Relaxed structures: amorphous Ga23Ge7Se56Te14

A learned potential made each cell by melting and quenching, and DFT then relaxed it at 0 K.

A cell of the glass, with its volume free (Ga24Ge7Se57Te14), relaxed in r2SCAN+rVV10:
102
Lattice="14.3096 0 0 0 14.3096 0 0 0 14.3096" pbc="T T T"
Se 8.388 9.986 0.072
Se 10.19 3.466 0.182
Se 6.995 5.878 0.226
Ga 5.066 0.294 0.568
Ga 13.534 12.814 0.602
Se 12.791 0.88 0.691
Se 3.765 5.085 0.701
Ga 9.301 5.714 0.744
Ge 6.518 11.294 0.806
Se 14.238 5.405 1.206
Ga 10.614 14.005 1.184
Te 4.563 9.586 1.288
Se 13.029 8.906 1.482
Se 1.284 12.09 1.482
Se 11.533 11.783 1.634
Se 6.744 1.696 1.739
Ge 1.911 4.523 2.077
Se 1.912 2.202 2.452
Ga 0.448 10.162 2.58
Ge 14.143 7.245 2.715
Se 7.683 12.115 2.719
Se 4.228 13.792 2.726
Ga 12.23 1.479 3.035
Se 9.952 0.89 3.083
Se 1.954 8.332 3.055
Se 9.729 6.318 3.224
Ge 6.508 14.11 3.33
Se 5.586 5.984 3.533
Te 5.935 8.601 3.495
Te 9.853 8.919 3.688
Ga 12.144 12.141 3.989
Se 12.686 3.494 4.082
Se 13.636 14.074 4.157
Ga 0.649 2.975 4.457
Se 1.887 5.178 4.456
Ga 7.77 5.687 4.528
Te 3.854 11.126 4.609
Se 13.155 6.714 4.801
Se 13.788 10.604 4.842
Se 4.593 2.571 5.012
Se 8.602 3.473 4.954
Ga 12.172 8.805 5.208
Se 10.129 12.083 5.184
Ga 4.136 4.821 5.39
Se 7.114 14.254 5.594
Te 2.727 13.454 5.704
Ga 6.702 2.281 5.984
Ga 9.154 8.657 6.304
Se 7.323 10.321 6.301
Ge 13.332 0.503 6.44
Se 3.37 9.453 6.493
Se 0.964 1.863 6.579
Se 7.791 6.649 6.759
Se 11.069 1.238 6.854
Ga 8.96 4.491 7.226
Ga 10.881 13.023 7.292
Se 11.212 8.921 7.384
Se 4.079 5.753 7.533
Te 5.534 9.55 7.933
Se 13.259 12.962 7.899
Se 11.128 4.851 7.974
Se 7.275 2.976 8.312
Te 2.53 12.458 8.271
Se 8.874 12.561 8.555
Te 5.248 12.415 8.667
Se 14.27 6.267 8.817
Ga 11.571 2.703 8.922
Ga 5.235 4.202 8.92
Se 14.276 10.115 9.118
Se 3.545 2.431 9.317
Se 13.905 2.485 9.578
Ge 0.691 8.106 10.118
Se 3.068 8.249 10.199
Ge 14.209 4.615 10.52
Te 4.29 0.526 10.731
Ga 8.957 11.01 10.704
Se 5.589 5.753 10.836
Se 10.43 1.973 10.861
Te 10.876 9.379 10.855
Se 6.685 10.265 10.929
Se 9.191 13.345 10.86
Se 9.065 5.428 11.053
Te 1.247 13.982 11.405
Se 2.038 4.269 11.506
Ga 0.226 10.649 11.492
Ga 3.293 6.302 11.569
Se 2.413 11.732 11.716
Ga 10.78 3.956 12.076
Ga 9.583 7.56 12.105
Se 12.762 5.277 12.28
Te 13.002 12.674 12.253
Se 6.902 2.394 12.382
Ga 7.161 4.727 12.425
Se 0.043 8.429 12.394
Te 7.081 8.482 12.786
Se 3.929 1.854 13.381
Se 5.659 12.775 13.488
Se 9.136 13.9 13.701
Te 1.482 1.103 13.895
Se 2.93 6.958 13.884
Ga 8.399 1.8 14.145
Se 10.794 7.251 14.112

A cell of the glass, with its volume free (Ga24Ge7Se57Te14), relaxed in r2SCAN+rVV10:
102
Lattice="14.2663 0 0 0 14.2663 0 0 0 14.2663" pbc="T T T"
Se 12.983 12.08 0.012
Ga 10.805 8.947 0.233
Se 3.099 1.89 0.348
Te 3.824 11.228 0.408
Te 2.861 6.546 0.525
Te 0.928 3.293 0.557
Ga 5.338 7.167 0.961
Te 8.748 13.426 1.244
Se 6.837 5.332 1.272
Ga 10.473 2.911 1.361
Te 1.958 9.741 1.769
Te 8.129 1.772 1.926
Se 12.039 1.069 2.094
Te 11.892 11.851 2.295
Se 11.296 9.38 2.534
Se 10.751 4.943 2.604
Ge 3.259 1.499 2.704
Ga 14.149 2.142 2.738
Ga 4.615 11.815 2.86
Se 6.874 11.25 3.241
Se 5.135 14.247 3.177
Se 1.353 0.382 3.409
Se 5.03 7.631 3.404
Ge 7.047 6.223 3.454
Se 3.546 3.634 3.644
Te 13.733 7.784 3.906
Se 2.649 10.866 3.96
Se 8.581 7.842 4.179
Ga 11.39 0.465 4.411
Ga 6.622 9.24 4.475
Se 9.924 12.792 4.527
Ge 11.405 3.954 4.636
Se 13.741 3.572 4.687
Se 7.147 4.288 4.781
Se 10.087 2.164 5.384
Se 13.421 14.223 5.577
Se 12.249 8.792 5.718
Ga 5.149 14.227 5.694
Te 0.829 6.299 5.809
Te 13.138 11.253 5.769
Ga 3.873 3.348 6.004
Se 3.22 13.006 6.271
Se 10.911 5.574 6.403
Se 4.295 5.727 6.414
Ga 8.47 5.02 6.624
Se 5.618 9.567 6.623
Se 5.684 2.015 6.71
Se 2.547 8.039 6.658
Ge 10.739 12.083 6.66
Se 7.227 13.358 6.782
Se 1.933 2.522 7.285
Se 9.557 10.173 7.333
Ga 7.282 10.991 7.45
Te 1.522 10.214 7.591
Ga 12.788 0.607 7.791
Ga 2.509 0.228 7.942
Se 7.568 6.7 8.158
Se 10.7 13.811 8.261
Se 8.741 3.272 8.375
Ga 11.066 3.978 8.412
Se 13.052 2.812 8.646
Ga 5.321 5.764 8.573
Se 0.425 13.547 8.792
Ga 6.508 13.938 9.053
Se 12.767 8.251 9.317
Ga 2.448 3.594 9.437
Se 1.111 5.598 9.65
Se 4.273 0.403 9.729
Se 4.336 7.744 9.705
Se 0.329 9.656 9.756
Se 4.779 3.907 9.938
Ga 8.54 5.24 9.889
Te 7.053 11.479 10.135
Se 10.895 5.7 10.228
Se 8.103 0.807 10.478
Se 4.557 11.066 10.503
Se 9.105 8.682 10.73
Se 11.534 11.683 10.808
Ge 2.694 6.614 11.047
Ga 11.406 9.284 11.027
Ga 0.61 0.055 11.08
Se 1.857 2.154 11.337
Ga 3.9 13.209 11.642
Se 7.257 5.241 11.839
Ga 4.59 9.008 11.852
Se 12.841 0.729 12.026
Ge 13.787 2.948 12.176
Se 1.724 12.538 12.192
Se 2.234 8.642 12.304
Te 6.675 1.567 12.417
Ga 8.139 7.357 12.446
Se 3.672 5.202 12.692
Ga 11.163 5.424 12.759
Ge 10.94 12.099 13.013
Se 12.82 8.882 13.101
Te 13.522 6.387 13.172
Se 10.75 3.169 13.264
Se 5.519 13.747 13.365
Se 9.812 14.197 13.356
Se 6.318 8.741 13.528
Se 9.262 10.684 13.865
Se 9.707 6.829 14.227

A cell of the glass, with its volume free (Ga24Ge7Se57Te14), relaxed in r2SCAN+rVV10:
102
Lattice="14.458 0 0 0 14.458 0 0 0 14.458" pbc="T T T"
Se 6.887 3.322 0.441
Se 2.835 5.13 0.48
Se 13.139 0.259 0.742
Se 13.961 10.792 0.698
Se 13.875 6.846 0.844
Ga 12.162 12.443 0.842
Se 10.579 8.899 1.192
Ga 1.693 6.923 1.542
Ga 12.967 8.782 1.801
Te 6.555 11.24 1.764
Te 9.823 6.62 1.906
Se 2.537 9.117 1.936
Se 13.108 3.637 2.336
Se 9.694 2.052 2.358
Ga 0.369 0.257 2.523
Se 1.984 2.108 2.519
Ga 11.558 0.598 2.652
Se 2.023 13.015 2.747
Se 10.756 12.657 2.795
Se 5.503 0.573 3.184
Ga 0.687 3.793 3.658
Ga 3.182 0.365 3.873
Se 1.451 6.117 3.915
Te 11.839 5.081 3.973
Se 5.295 7.032 3.96
Te 6.33 12.819 4.047
Se 12.893 9.042 4.222
Te 0.135 11.012 4.168
Se 13.261 0.53 4.407
Ge 9.807 3.303 4.367
Ga 12.531 12.645 4.474
Se 8.795 8.665 4.606
Se 7.887 4.643 4.65
Te 4.787 9.381 4.852
Ge 3.584 5.755 5.014
Se 4.327 3.516 5.095
Ga 8.736 6.633 5.833
Se 0.355 3.364 5.968
Se 10.494 1.82 6.064
Ga 7.045 9.264 6.149
Se 2.804 0.309 6.24
Ge 2.54 2.631 6.43
Se 11.209 12.099 6.36
Se 10.936 6.104 6.671
Te 14.04 7.46 7.024
Te 2.106 8.551 7.064
Te 0.824 11.401 7.193
Se 3.46 6.294 7.311
Se 6.653 0.529 7.435
Ga 8.772 1.522 7.697
Se 7.295 7.33 7.737
Se 7.55 10.997 7.785
Ge 12.911 12.518 7.875
Se 13.722 0.237 8.007
Se 10.979 9.124 8.315
Se 8.23 3.849 8.442
Ga 10.492 4.77 8.595
Se 12.545 3.444 8.654
Ge 8.663 9.161 8.746
Te 2.601 3.649 8.873
Se 10.002 0.206 9.278
Se 0.118 6.933 9.437
Ga 12.176 1.186 9.608
Se 4.335 13.064 9.667
Ga 6.303 14.42 9.705
Se 1.683 1.433 9.878
Se 4.717 9.21 9.895
Te 1.43 10.497 9.875
Se 12.179 11.712 9.961
Ga 13.161 5.18 10.265
Ga 10.945 8.333 10.593
Se 10.877 5.854 10.732
Ge 7.861 3.553 10.799
Se 5.855 2.088 11.019
Se 8.676 9.001 11.079
Se 3.959 5.484 11.195
Ga 4.575 11.244 11.225
Te 8.272 13.133 11.158
Te 14.269 12.312 11.315
Ge 4.122 7.793 11.68
Ga 0.302 2.232 11.843
Se 7.471 5.602 11.807
Se 12.766 0.957 11.877
Te 3.028 0.217 11.972
Se 9.655 2.672 11.985
Se 12.722 8.384 12.154
Se 14.328 4.571 12.303
Se 6.716 11.308 12.443
Se 1.827 8.101 12.477
Ga 2.11 5.669 12.779
Se 2.876 11.421 12.938
Ga 12.776 10.535 13.014
Ga 6.399 1.613 13.387
Se 10.832 11.818 13.44
Se 8.281 14.411 13.456
Se 1.853 1.797 13.598
Ga 8.613 4.268 13.55
Se 5.372 8.39 13.607
Ga 3.242 9.358 14.188
Se 4.69 0.122 14.294
Ga 6.428 12.887 14.276
Se 10.633 5.265 14.412
